Relaxed point defects in Zr3N2B2 (R-3m)

Each is one defect in a periodic cell, named by the atoms that it adds and removes. Nearby atoms may have rearranged, and its site needn't be the most stable one. Unless it was free, the lattice is the bulk crystal's, which may come from another functional.

Cu in place of one Zr atom (B18CuN18Zr26), relaxed in r2SCAN:
63
Lattice="4.8082 8.3281 0 4.8082 -8.3281 0 -3.2055 1.8507 -8.9056" pbc="T T T"
Zr 3.182 -3.755 -8.882
Zr 4.847 -0.871 -8.882
Zr -0.058 1.858 -8.881
Zr 3.272 1.856 -8.883
Zr 1.605 4.63 -8.879
Zr 4.841 4.573 -8.883
Zr 3.174 7.456 -8.882
N 1.604 -2.78 -7.628
N 0 0.005 -7.629
N 3.214 0.007 -7.628
N -1.548 2.809 -7.573
N 1.609 2.776 -7.629
N 4.757 2.81 -7.569
N 0.002 5.555 -7.631
N 3.213 5.553 -7.628
N 1.606 8.271 -7.573
Zr 1.606 -4.649 -6.208
Zr 0.001 -1.851 -6.185
Zr 3.213 -1.85 -6.193
Zr -1.617 0.938 -6.206
Zr 1.607 0.932 -6.185
Zr 4.833 0.94 -6.208
Zr 0.022 3.713 -6.161
Zr 3.195 3.712 -6.157
Zr 1.608 6.46 -6.161
B 3.205 -3.704 -4.479
B 1.606 -0.923 -4.474
B 4.814 -0.917 -4.479
B -0.002 1.852 -4.475
B 3.215 1.853 -4.472
B 6.414 1.854 -4.472
B 1.607 4.629 -4.459
B 4.815 4.624 -4.472
B 3.207 7.41 -4.475
B 3.211 -5.553 -4.419
B 1.605 -2.775 -4.423
B 4.811 -2.773 -4.42
B 0.001 0.004 -4.428
B 3.21 0.004 -4.423
B 6.418 0.002 -4.419
B 1.605 2.772 -4.41
B 4.812 2.778 -4.417
B 3.214 5.558 -4.41
Zr 4.81 -4.61 -2.727
Zr 3.219 -1.854 -2.732
Zr 6.401 -1.854 -2.727
Zr 1.604 0.926 -2.706
Zr 4.811 0.921 -2.703
Zr 8.019 0.927 -2.707
Zr 3.204 3.707 -2.696
Zr 6.42 3.708 -2.703
Zr 4.812 6.483 -2.706
N 4.813 -6.408 -1.297
N 3.205 -3.699 -1.258
N 6.418 -3.701 -1.253
N 1.669 -0.959 -1.299
N 7.96 -0.957 -1.297
N 4.81 -0.919 -1.258
N 3.203 1.846 -1.257
N 6.42 1.85 -1.258
N 4.815 4.637 -1.257
Cu 0.009 0.001 -0.496
Zr 4.813 -2.774 -0.017

Cu in place of one B atom (B17CuN18Zr27), relaxed in r2SCAN:
63
Lattice="4.8082 8.3281 0 4.8082 -8.3281 0 -3.2055 1.8507 -8.9056" pbc="T T T"
Zr 1.601 -0.924 -8.904
Zr -0.002 1.853 -8.903
Zr 6.411 1.851 -8.879
Zr -1.602 4.623 -8.904
Zr 0.004 7.404 -8.904
Zr 3.202 7.404 -8.903
N 1.6 -2.771 -7.641
N 0.002 -0.001 -7.643
N 3.199 0 -7.641
N -1.598 2.777 -7.626
N 1.602 2.774 -7.642
N 4.801 2.78 -7.629
N -0.002 5.553 -7.638
N 3.207 5.554 -7.642
N 1.604 8.323 -7.626
Zr 1.604 -4.585 -6.224
Zr 0.005 -1.849 -6.19
Zr 3.202 -1.848 -6.186
Zr -1.566 0.904 -6.222
Zr 1.603 0.92 -6.19
Zr 4.772 0.903 -6.224
Zr 0.01 3.706 -6.197
Zr 3.197 3.706 -6.201
Zr 1.603 6.467 -6.197
B 3.232 -3.689 -4.474
B 4.811 -0.955 -4.474
B 1.604 -0.926 -4.471
B 0.024 1.868 -4.472
B 3.182 1.867 -4.475
Cu 6.411 1.851 -4.472
B 1.603 4.627 -4.477
B 4.782 4.639 -4.475
B 3.202 7.373 -4.472
B 3.325 -5.483 -4.422
B 1.604 -2.778 -4.433
B 4.803 -2.773 -4.433
B 6.411 -0.138 -4.422
B -0.002 0.001 -4.431
B 3.208 0 -4.433
B 1.602 2.77 -4.433
B 4.689 2.845 -4.423
B 3.21 5.555 -4.433
Zr 4.823 -4.617 -2.711
Zr 3.205 -1.851 -2.718
Zr 6.41 -1.868 -2.711
Zr 1.602 0.926 -2.712
Zr 4.772 0.906 -2.685
Zr 8.049 0.905 -2.682
Zr 3.191 3.71 -2.711
Zr 6.41 3.743 -2.685
Zr 4.808 6.478 -2.712
N 4.816 -6.476 -1.268
N 3.212 -3.701 -1.273
N 6.411 -3.701 -1.263
N 1.602 -0.925 -1.262
N 4.811 -0.931 -1.273
N 8.017 -0.932 -1.268
N 3.202 1.854 -1.271
N 6.41 1.851 -1.289
N 4.803 4.628 -1.271
Zr 6.413 0.006 -0.011
Zr 4.812 2.774 -0.016
Zr 8.009 2.771 -0.011

Cu in place of one N atom (B18CuN17Zr27), relaxed in r2SCAN:
63
Lattice="4.8082 8.3281 0 4.8082 -8.3281 0 -3.2055 1.8507 -8.9056" pbc="T T T"
Zr 0.063 -3.665 -8.825
Zr 3.206 1.778 -8.825
Zr 1.54 4.663 -8.824
N 1.635 -2.755 -7.599
N -0.001 0.001 -7.638
N 3.204 -0.038 -7.599
N -1.602 2.771 -7.633
N 1.582 2.766 -7.598
N 4.829 2.764 -7.596
N -0.034 5.572 -7.595
N 3.204 5.575 -7.598
N 1.607 8.33 -7.633
Zr 1.609 -4.633 -6.178
Zr 3.208 -1.852 -6.189
Zr -0.004 -1.847 -6.195
Zr -1.605 0.927 -6.191
Zr 1.597 0.927 -6.195
Zr 4.817 0.923 -6.178
Zr -0.001 3.7 -6.186
Zr 3.203 3.703 -6.204
Zr 1.603 6.479 -6.186
B 3.219 -3.697 -4.493
B 1.601 -0.925 -4.489
B 4.811 -0.939 -4.493
B 0.009 -0.005 -4.452
B 0.01 1.86 -4.493
B 3.195 1.862 -4.491
B 1.606 4.625 -4.461
B 4.793 4.63 -4.491
B 3.203 7.39 -4.493
B 3.207 -5.553 -4.431
B 1.599 -2.765 -4.45
B 4.815 -2.78 -4.432
B 3.194 -0.002 -4.45
B 6.413 -0.001 -4.431
B 6.411 1.851 -4.432
B 1.605 2.781 -4.434
B 4.804 2.778 -4.432
B 3.202 5.548 -4.434
Zr 4.692 0.857 -2.771
Zr 8.129 0.859 -2.772
Zr 6.412 3.836 -2.771
Zr 4.798 -4.629 -2.708
Zr 3.204 -1.85 -2.709
Zr 6.407 -1.841 -2.708
Zr 1.602 0.922 -2.715
Zr 3.213 3.697 -2.712
Zr 4.81 6.48 -2.715
Cu 6.409 1.852 -1.402
N 4.845 -6.483 -1.275
N 3.224 -3.672 -1.276
N 6.413 -3.702 -1.261
N 4.792 -0.956 -1.276
N 8.037 -0.954 -1.275
N 1.598 -0.922 -1.26
N 3.168 1.849 -1.275
N 4.791 4.66 -1.275
Zr 4.8 -2.771 -0.014
Zr 3.222 0.006 -0.014
Zr 9.601 0.009 -0.007
Zr 1.602 2.767 -0.008
Zr 6.414 5.535 -0.014
Zr 3.213 5.557 -0.008
